Relaxed structures from a DFT study of Sc(MeCp)2 adsorbed on Al/Sc-terminated Al3Sc(111)

They can include metastable forms and reference structures, such as a clean host or a free molecule. Learned potentials proposed many of the starting structures, and made any amorphous part.

A slab (Al84C12H14Sc29), relaxed in rev-vdW-DF2 with the first 56 atoms held:
139
Lattice="15.3199 0 0 -7.66 13.2674 0 0 0 27.5" pbc="T T F"
Sc 0 0 6
Al 7.66 0 6
Al 2.736 0.948 6
Al 10.396 0.948 6
Sc 5.471 1.895 6
Al 13.131 1.895 6
Al 0.547 2.843 6
Al 8.207 2.843 6
Al 3.283 3.791 6
Sc 10.943 3.791 6
Al -1.641 4.738 6
Al 6.019 4.738 6
Sc 1.094 5.686 6
Al 8.754 5.686 6
Al -3.83 6.634 6
Al 3.83 6.634 6
Al -1.094 7.581 6
Sc 6.566 7.581 6
Al 1.641 8.529 6
Al 9.301 8.529 6
Sc -3.283 9.477 6
Al 4.377 9.477 6
Al -0.547 10.424 6
Al 7.113 10.424 6
Al -5.471 11.372 6
Sc 2.189 11.372 6
Al -2.736 12.32 6
Al 4.924 12.32 6
Al 6.019 0.316 8.364
Al 13.678 0.316 8.364
Al 1.094 1.264 8.364
Sc 8.754 1.264 8.364
Al 3.83 2.211 8.364
Al 11.49 2.211 8.364
Sc -1.094 3.159 8.364
Al 6.566 3.159 8.364
Al 1.641 4.107 8.364
Al 9.301 4.107 8.364
Sc 4.377 5.054 8.364
Al 12.037 5.054 8.364
Al -0.547 6.002 8.364
Al 7.113 6.002 8.364
Al 2.189 6.95 8.364
Sc 9.848 6.95 8.364
Al -2.736 7.897 8.364
Al 4.924 7.897 8.364
Sc 0 8.845 8.364
Al 7.66 8.845 8.364
Al -4.924 9.793 8.364
Al 2.736 9.793 8.364
Al -2.189 10.74 8.364
Sc 5.471 10.74 8.364
Al 0.547 11.688 8.364
Al 8.207 11.688 8.364
Sc -4.377 12.636 8.364
Al 3.283 12.636 8.364
Sc 12.034 0.641 10.735
Sc 2.188 2.529 10.721
Sc 7.661 4.433 10.706
Sc -2.187 6.323 10.722
Sc 3.285 8.211 10.712
Sc 8.757 10.114 10.724
Sc -1.09 12.011 10.73
Al 4.364 0.618 10.784
Al -0.557 1.611 10.776
Al 7.126 1.578 10.764
Al 9.838 2.516 10.762
Al 4.914 3.499 10.78
Al 12.619 3.475 10.779
Al -0.018 4.403 10.779
Al 2.772 5.361 10.78
Al 10.39 5.406 10.774
Al 5.45 6.296 10.779
Al 0.537 7.298 10.776
Al 8.244 7.269 10.781
Al -4.394 8.197 10.776
Al -1.603 9.157 10.774
Al 6.009 9.197 10.777
Al 1.092 10.105 10.789
Al -3.837 11.088 10.775
Al 3.834 11.059 10.79
Al 6.546 11.984 10.776
Al -5.982 12.949 10.781
Al 1.627 12.999 10.846
Sc 0.007 0.004 13.065
Sc 5.481 1.893 13.113
Al 8.233 2.797 13.089
Sc 10.948 3.795 13.063
Sc 1.096 5.683 13.067
Sc 6.572 7.585 13.067
Sc -3.282 9.475 13.062
Al 6.004 4.76 13.215
Al 8.768 5.707 13.243
Al 1.609 8.507 13.185
Al 4.421 9.484 13.196
Al -0.553 10.382 13.195
Sc 2.183 11.384 13.203
Al -2.756 12.318 13.226
Al 4.962 12.297 13.168
Al 2.742 0.934 13.252
Al 10.425 0.962 13.34
Al 13.149 1.923 13.261
Al 0.529 2.849 13.257
Al 3.297 3.811 13.256
Al -1.636 4.726 13.258
Al 3.836 6.621 13.257
Al 11.473 6.64 13.26
Al -1.083 7.594 13.26
Al 9.311 8.514 13.254
Al 7.104 10.431 13.267
Al -5.453 11.395 13.261
Al -0.003 13.251 13.322
H 2.372 10.327 15.118
H 5.757 2.699 15.41
H 5.498 0.911 15.621
H 8.336 3.309 15.586
C 2.283 11.092 15.916
H 4.322 12.031 15.936
C 5.806 1.849 16.124
H -0.715 10.681 16.091
Sc 9.087 0.157 16.174
C 8.297 2.576 16.389
C 3.372 11.856 16.435
H 0.145 9.219 16.571
C 7.174 1.779 16.732
H 5.041 2.061 16.887
C -0.027 10.27 16.852
C 1.263 11.025 16.921
C 9.329 2.35 17.338
H 10.305 2.833 17.345
C 3.005 12.32 17.712
H -0.543 10.288 17.822
C 7.531 1.04 17.896
C 1.716 11.788 18.015
C 8.841 1.426 18.289
H 6.877 0.354 18.431
H 3.616 12.941 18.362
H 1.165 11.932 18.941
H 9.377 1.067 19.161

A slab (Al84C12H14Sc29), relaxed in rev-vdW-DF2 with the first 56 atoms held:
139
Lattice="15.3199 0 0 -7.66 13.2674 0 0 0 27.5" pbc="T T F"
Sc 0 0 6
Al 7.66 0 6
Al 2.736 0.948 6
Al 10.396 0.948 6
Sc 5.471 1.895 6
Al 13.131 1.895 6
Al 0.547 2.843 6
Al 8.207 2.843 6
Al 3.283 3.791 6
Sc 10.943 3.791 6
Al -1.641 4.738 6
Al 6.019 4.738 6
Sc 1.094 5.686 6
Al 8.754 5.686 6
Al -3.83 6.634 6
Al 3.83 6.634 6
Al -1.094 7.581 6
Sc 6.566 7.581 6
Al 1.641 8.529 6
Al 9.301 8.529 6
Sc -3.283 9.477 6
Al 4.377 9.477 6
Al -0.547 10.424 6
Al 7.113 10.424 6
Al -5.471 11.372 6
Sc 2.189 11.372 6
Al -2.736 12.32 6
Al 4.924 12.32 6
Al 6.019 0.316 8.364
Al 13.678 0.316 8.364
Al 1.094 1.264 8.364
Sc 8.754 1.264 8.364
Al 3.83 2.211 8.364
Al 11.49 2.211 8.364
Sc -1.094 3.159 8.364
Al 6.566 3.159 8.364
Al 1.641 4.107 8.364
Al 9.301 4.107 8.364
Sc 4.377 5.054 8.364
Al 12.037 5.054 8.364
Al -0.547 6.002 8.364
Al 7.113 6.002 8.364
Al 2.189 6.95 8.364
Sc 9.848 6.95 8.364
Al -2.736 7.897 8.364
Al 4.924 7.897 8.364
Sc 0 8.845 8.364
Al 7.66 8.845 8.364
Al -4.924 9.793 8.364
Al 2.736 9.793 8.364
Al -2.189 10.74 8.364
Sc 5.471 10.74 8.364
Al 0.547 11.688 8.364
Al 8.207 11.688 8.364
Sc -4.377 12.636 8.364
Al 3.283 12.636 8.364
Sc 12.044 0.639 10.699
Sc 2.199 2.539 10.709
Sc 7.664 4.418 10.723
Sc -2.18 6.339 10.714
Sc 3.287 8.2 10.7
Sc 8.756 10.101 10.721
Sc -1.117 12.013 10.708
Al 4.339 0.613 10.786
Al -0.539 1.606 10.77
Al 7.151 1.574 10.782
Al 9.825 2.502 10.798
Al 4.918 3.503 10.774
Al 12.613 3.493 10.773
Al -0.017 4.41 10.776
Al 2.776 5.368 10.773
Al 10.396 5.387 10.789
Al 5.46 6.288 10.774
Al 0.541 7.31 10.765
Al 8.246 7.254 10.778
Al -4.396 8.192 10.779
Al -1.605 9.165 10.768
Al 6.009 9.193 10.773
Al 1.105 10.131 10.845
Al 3.792 11.049 10.819
Al -3.855 11.091 10.779
Al 6.562 11.98 10.775
Al -6.008 12.954 10.815
Al 1.647 12.928 10.861
Al 4.994 12.169 13.025
Sc 5.453 1.906 13.067
Al 13.198 2.029 13.107
Sc 10.958 3.791 13.114
Sc 1.103 5.705 13.057
Sc 6.58 7.568 13.064
Al 1.603 8.509 13.148
Al 4.44 9.434 13.147
Sc -3.292 9.487 13.061
Al -0.578 10.394 13.141
Sc 15.255 0.026 13.167
Al 7.625 0.066 13.173
Al 10.331 1.014 13.168
Al 0.563 2.887 13.196
Al -1.625 4.776 13.242
Al -1.082 7.614 13.237
Al 2.718 0.948 13.275
Al 8.196 2.843 13.272
Al 3.294 3.816 13.264
Al 6.006 4.743 13.267
Al 8.774 5.702 13.263
Al -3.837 6.646 13.268
Al 3.84 6.624 13.267
Al 9.314 8.509 13.259
Al 7.133 10.392 13.273
Al -5.481 11.401 13.291
Al -2.765 12.336 13.269
Sc 2.215 11.416 13.777
Sc 12.319 0.418 15.305
H 0.241 0.543 15.62
H -1.104 2.869 15.925
H 0.327 8.599 15.946
H 3.08 9.246 16.025
C 2.645 10.243 15.979
C 3.383 11.459 16.011
C 1.139 11.966 16.041
C 2.444 12.532 16.049
H -0.82 9.952 16.085
C 1.259 10.551 16.06
H 4.472 11.483 16.127
H 0.211 12.527 16.137
C 14.622 0.68 16.175
H 10.259 0.335 16.252
C 13.959 1.919 16.388
C 0.168 9.587 16.403
C 6.335 12.972 17
H 6.637 11.927 17.081
C 12.914 1.695 17.318
H 0.137 9.449 17.498
C 12.942 0.326 17.722
H 12.223 2.45 17.693
H 4.294 11.893 18.627
C 4.443 12.969 18.795
H 11.111 0.171 18.866
H 4.933 13.086 19.775

A slab (Al84C12H14Sc29), relaxed in rev-vdW-DF2 with the first 56 atoms held:
139
Lattice="15.3199 0 0 -7.66 13.2674 0 0 0 27.5" pbc="T T F"
Sc 0 0 6
Al 7.66 0 6
Al 2.736 0.948 6
Al 10.396 0.948 6
Sc 5.471 1.895 6
Al 13.131 1.895 6
Al 0.547 2.843 6
Al 8.207 2.843 6
Al 3.283 3.791 6
Sc 10.943 3.791 6
Al -1.641 4.738 6
Al 6.019 4.738 6
Sc 1.094 5.686 6
Al 8.754 5.686 6
Al -3.83 6.634 6
Al 3.83 6.634 6
Al -1.094 7.581 6
Sc 6.566 7.581 6
Al 1.641 8.529 6
Al 9.301 8.529 6
Sc -3.283 9.477 6
Al 4.377 9.477 6
Al -0.547 10.424 6
Al 7.113 10.424 6
Al -5.471 11.372 6
Sc 2.189 11.372 6
Al -2.736 12.32 6
Al 4.924 12.32 6
Al 6.019 0.316 8.364
Al 13.678 0.316 8.364
Al 1.094 1.264 8.364
Sc 8.754 1.264 8.364
Al 3.83 2.211 8.364
Al 11.49 2.211 8.364
Sc -1.094 3.159 8.364
Al 6.566 3.159 8.364
Al 1.641 4.107 8.364
Al 9.301 4.107 8.364
Sc 4.377 5.054 8.364
Al 12.037 5.054 8.364
Al -0.547 6.002 8.364
Al 7.113 6.002 8.364
Al 2.189 6.95 8.364
Sc 9.848 6.95 8.364
Al -2.736 7.897 8.364
Al 4.924 7.897 8.364
Sc 0 8.845 8.364
Al 7.66 8.845 8.364
Al -4.924 9.793 8.364
Al 2.736 9.793 8.364
Al -2.189 10.74 8.364
Sc 5.471 10.74 8.364
Al 0.547 11.688 8.364
Al 8.207 11.688 8.364
Sc -4.377 12.636 8.364
Al 3.283 12.636 8.364
Sc 12.032 0.636 10.707
Sc 2.197 2.538 10.71
Sc 7.663 4.428 10.722
Sc -2.184 6.319 10.719
Sc 3.284 8.218 10.724
Sc 8.754 10.119 10.736
Sc -1.092 12.009 10.719
Al 4.363 0.617 10.771
Al -0.543 1.584 10.793
Al 7.15 1.581 10.777
Al 9.828 2.512 10.777
Al 4.921 3.511 10.774
Al 12.621 3.472 10.776
Al -0.02 4.4 10.78
Al 2.773 5.373 10.779
Al 10.386 5.411 10.779
Al 5.455 6.302 10.778
Al 0.54 7.297 10.777
Al 8.231 7.263 10.757
Al -4.378 8.208 10.759
Al -1.612 9.159 10.787
Al 6.006 9.199 10.787
Al 1.074 10.088 10.78
Al -3.833 11.086 10.78
Al 3.856 11.053 10.772
Al 6.555 11.99 10.816
Al -5.986 12.949 10.827
Al 1.628 12.984 10.774
Sc 5.479 1.908 13.061
Sc 10.942 3.799 13.064
Sc 1.099 5.697 13.066
Sc 6.571 7.587 13.066
Al 9.309 8.496 13.099
Sc -3.284 9.491 13.114
Sc 2.187 11.377 13.063
Al 2.763 0.955 13.205
Al 13.122 1.944 13.184
Al 0.538 2.884 13.193
Al 11.472 6.637 13.226
Al -0.533 10.412 13.242
Al 4.903 12.294 13.168
Al -2.748 12.35 13.211
Sc -7.652 13.265 13.21
Al 7.671 0.023 13.261
Al 10.381 0.958 13.257
Al 8.215 2.83 13.256
Al 3.301 3.821 13.252
Al -1.633 4.729 13.259
Al 6.009 4.753 13.259
Al 8.769 5.712 13.257
Al 3.842 6.622 13.258
Al -1.078 7.605 13.252
Al 1.628 8.541 13.259
Al 4.387 9.495 13.26
Al 7.102 10.425 13.348
Al -5.471 11.407 13.305
H -0.359 1.04 15.102
H -3.509 8.725 15.417
H -3.292 10.534 15.466
H 9.205 8.178 15.635
C 15.118 0.304 15.915
H 5.497 12.48 15.977
H 2.818 0.867 16.137
C -3.558 9.632 16.056
Sc 8.464 11.318 16.204
H 1.821 2.301 16.377
C 9.279 8.923 16.424
C 6.433 12.744 16.466
C -4.903 9.722 16.708
C 2.054 1.311 16.801
H -2.759 9.511 16.804
C 0.821 0.469 16.905
C 8.292 9.162 17.417
H 7.316 8.683 17.474
C 6.845 12.342 17.749
H 2.511 1.456 17.79
C -5.21 10.483 17.872
C -7.219 12.964 18.02
C 8.821 10.1 18.33
H -4.534 11.179 18.367
H 6.288 11.696 18.424
H -6.646 12.879 18.941
H 8.325 10.472 19.221

A slab (Al84C12H14Sc29), relaxed in rev-vdW-DF2 with the first 56 atoms held:
139
Lattice="15.3199 0 0 -7.66 13.2674 0 0 0 27.5" pbc="T T F"
Sc 0 0 6
Al 7.66 0 6
Al 2.736 0.948 6
Al 10.396 0.948 6
Sc 5.471 1.895 6
Al 13.131 1.895 6
Al 0.547 2.843 6
Al 8.207 2.843 6
Al 3.283 3.791 6
Sc 10.943 3.791 6
Al -1.641 4.738 6
Al 6.019 4.738 6
Sc 1.094 5.686 6
Al 8.754 5.686 6
Al -3.83 6.634 6
Al 3.83 6.634 6
Al -1.094 7.581 6
Sc 6.566 7.581 6
Al 1.641 8.529 6
Al 9.301 8.529 6
Sc -3.283 9.477 6
Al 4.377 9.477 6
Al -0.547 10.424 6
Al 7.113 10.424 6
Al -5.471 11.372 6
Sc 2.189 11.372 6
Al -2.736 12.32 6
Al 4.924 12.32 6
Al 6.019 0.316 8.364
Al 13.678 0.316 8.364
Al 1.094 1.264 8.364
Sc 8.754 1.264 8.364
Al 3.83 2.211 8.364
Al 11.49 2.211 8.364
Sc -1.094 3.159 8.364
Al 6.566 3.159 8.364
Al 1.641 4.107 8.364
Al 9.301 4.107 8.364
Sc 4.377 5.054 8.364
Al 12.037 5.054 8.364
Al -0.547 6.002 8.364
Al 7.113 6.002 8.364
Al 2.189 6.95 8.364
Sc 9.848 6.95 8.364
Al -2.736 7.897 8.364
Al 4.924 7.897 8.364
Sc 0 8.845 8.364
Al 7.66 8.845 8.364
Al -4.924 9.793 8.364
Al 2.736 9.793 8.364
Al -2.189 10.74 8.364
Sc 5.471 10.74 8.364
Al 0.547 11.688 8.364
Al 8.207 11.688 8.364
Sc -4.377 12.636 8.364
Al 3.283 12.636 8.364
Sc 12.039 0.636 10.726
Sc 2.192 2.53 10.724
Sc 7.664 4.425 10.725
Sc -2.183 6.319 10.725
Sc 3.295 8.215 10.702
Sc 8.752 10.112 10.713
Sc -1.085 12 10.74
Al 4.359 0.607 10.778
Al -0.554 1.609 10.775
Al 7.149 1.575 10.781
Al 9.83 2.508 10.779
Al 4.92 3.502 10.774
Al 12.62 3.472 10.78
Al -0.016 4.402 10.773
Al 2.775 5.364 10.774
Al 10.389 5.401 10.774
Al 5.457 6.295 10.78
Al 0.545 7.283 10.753
Al 8.248 7.26 10.781
Al -4.378 8.212 10.795
Al 6.011 9.192 10.777
Al 1.086 10.097 10.76
Al -3.825 11.059 10.787
Al 3.871 11.057 10.777
Al 6.544 11.987 10.778
Al -5.979 12.951 10.776
Al 1.634 12.98 10.777
Al -1.593 9.155 10.854
Sc -0.005 0.013 13.066
Sc 5.472 1.905 13.067
Sc 10.943 3.792 13.065
Sc 1.091 5.696 13.052
Sc 6.563 7.585 13.066
Al 1.616 8.558 13.1
Sc 2.187 11.378 13.06
Al -1.633 4.726 13.249
Al 3.835 6.626 13.239
Al 11.463 6.62 13.198
Al 9.28 8.495 13.19
Sc -3.275 9.483 13.214
Al -5.484 11.433 13.171
Al -2.764 12.353 13.19
Al 7.679 0.022 13.262
Al 2.74 0.941 13.264
Al 10.383 0.955 13.259
Al 13.145 1.925 13.26
Al 8.214 2.824 13.262
Al 0.535 2.86 13.26
Al 3.293 3.82 13.265
Al 5.999 4.748 13.256
Al 8.764 5.704 13.268
Al -1.116 7.564 13.296
Al 4.386 9.496 13.253
Al 7.096 10.436 13.255
Al 4.928 12.303 13.262
Al -0.549 10.43 13.381
H -4.279 10.079 15.111
H 1.337 7.087 15.503
C -3.666 9.655 15.93
H -4.303 7.504 15.95
H 1.688 9.689 16.051
H -2.049 12.197 16.072
Sc -1.35 8.779 16.185
C 0.869 7.625 16.327
H -0.644 5.214 16.434
C -3.808 8.334 16.45
C 1.081 8.996 16.628
H -3.694 12.501 16.638
C -3.046 10.47 16.932
C -2.773 11.94 16.865
C 0.06 7.047 17.343
C -0.361 5.611 17.423
C -3.212 8.305 17.724
H 0.465 4.983 17.796
C 0.395 9.278 17.837
H -2.374 12.307 17.822
C -2.761 9.627 18.025
H -1.214 5.474 18.103
C -0.211 8.072 18.282
H 0.365 10.24 18.345
H -3.147 7.438 18.378
H -2.287 9.946 18.95
H -0.799 7.95 19.189

A slab (Al84C12H14Sc29), relaxed in rev-vdW-DF2 with the first 56 atoms held:
139
Lattice="15.3199 0 0 -7.66 13.2674 0 0 0 27.5" pbc="T T F"
Sc 0 0 6
Al 7.66 0 6
Al 2.736 0.948 6
Al 10.396 0.948 6
Sc 5.471 1.895 6
Al 13.131 1.895 6
Al 0.547 2.843 6
Al 8.207 2.843 6
Al 3.283 3.791 6
Sc 10.943 3.791 6
Al -1.641 4.738 6
Al 6.019 4.738 6
Sc 1.094 5.686 6
Al 8.754 5.686 6
Al -3.83 6.634 6
Al 3.83 6.634 6
Al -1.094 7.581 6
Sc 6.566 7.581 6
Al 1.641 8.529 6
Al 9.301 8.529 6
Sc -3.283 9.477 6
Al 4.377 9.477 6
Al -0.547 10.424 6
Al 7.113 10.424 6
Al -5.471 11.372 6
Sc 2.189 11.372 6
Al -2.736 12.32 6
Al 4.924 12.32 6
Al 6.019 0.316 8.364
Al 13.678 0.316 8.364
Al 1.094 1.264 8.364
Sc 8.754 1.264 8.364
Al 3.83 2.211 8.364
Al 11.49 2.211 8.364
Sc -1.094 3.159 8.364
Al 6.566 3.159 8.364
Al 1.641 4.107 8.364
Al 9.301 4.107 8.364
Sc 4.377 5.054 8.364
Al 12.037 5.054 8.364
Al -0.547 6.002 8.364
Al 7.113 6.002 8.364
Al 2.189 6.95 8.364
Sc 9.848 6.95 8.364
Al -2.736 7.897 8.364
Al 4.924 7.897 8.364
Sc 0 8.845 8.364
Al 7.66 8.845 8.364
Al -4.924 9.793 8.364
Al 2.736 9.793 8.364
Al -2.189 10.74 8.364
Sc 5.471 10.74 8.364
Al 0.547 11.688 8.364
Al 8.207 11.688 8.364
Sc -4.377 12.636 8.364
Al 3.283 12.636 8.364
Sc 12.043 0.618 10.71
Sc 2.17 2.529 10.713
Sc 7.654 4.428 10.701
Sc -2.177 6.335 10.699
Sc 3.279 8.22 10.715
Sc 8.764 10.114 10.724
Sc -1.091 12.005 10.719
Al 4.37 0.628 10.799
Al -0.555 1.604 10.757
Al 7.143 1.57 10.789
Al 9.874 2.549 10.839
Al 4.907 3.488 10.775
Al 12.567 3.485 10.843
Al -0.031 4.398 10.768
Al 10.413 5.349 10.848
Al 2.767 5.368 10.777
Al 5.448 6.309 10.779
Al 0.541 7.301 10.768
Al 8.253 7.266 10.797
Al -4.396 8.193 10.772
Al -1.604 9.169 10.769
Al 6.018 9.173 10.794
Al 1.075 10.088 10.775
Al 3.871 11.04 10.78
Al -3.834 11.098 10.777
Al 6.551 11.97 10.783
Al -5.979 12.948 10.779
Al 1.63 12.978 10.765
Al 10.351 0.876 13.121
Sc 5.483 1.921 13.145
Al 13.22 1.886 13.115
Al 8.206 2.719 13.1
Al -1.587 4.731 13.137
Al 5.908 4.767 13.143
Sc 1.089 5.695 13.056
Al -3.833 6.698 13.147
Sc 6.574 7.56 13.122
Sc -3.27 9.497 13.056
Sc 2.194 11.355 13.062
Sc -7.648 13.263 13.063
Al 2.738 0.937 13.243
Al 3.257 3.809 13.207
Al 8.807 5.804 13.153
Al 3.811 6.641 13.237
Al -1.079 7.61 13.24
Al 0.532 2.851 13.263
Al 1.627 8.534 13.263
Al 9.323 8.555 13.267
Al 4.395 9.484 13.271
Al -0.538 10.412 13.271
Al 7.101 10.425 13.274
Al -5.449 11.398 13.263
Al -2.749 12.332 13.265
Al 4.932 12.3 13.269
Al 0.009 13.243 13.272
Sc 10.908 3.792 13.731
Sc 7.699 4.353 15.372
H 4.602 2.183 15.563
H 11.411 1.36 15.784
C 11.255 2.436 15.818
H 13.341 3.246 15.86
C 12.268 3.432 15.863
H 4.593 4.9 15.871
H -1.991 6.07 15.915
C 10.002 3.083 15.995
C 11.659 4.701 16.047
C 10.254 4.482 16.118
H 9.066 2.535 16.151
H -3.567 6.86 16.16
H 5.939 1.243 16.325
H 9.567 5.278 16.433
C -2.967 5.975 16.417
C 5.234 2.075 16.47
C 5.482 4.668 16.453
C 5.921 3.361 16.806
H 6.291 6.698 16.942
C 6.37 5.616 17.027
H 4.53 1.775 17.265
H -2.782 5.997 17.505
C 7.09 3.513 17.605
C 7.362 4.901 17.747
H 7.656 2.702 18.059
H 8.174 5.336 18.327
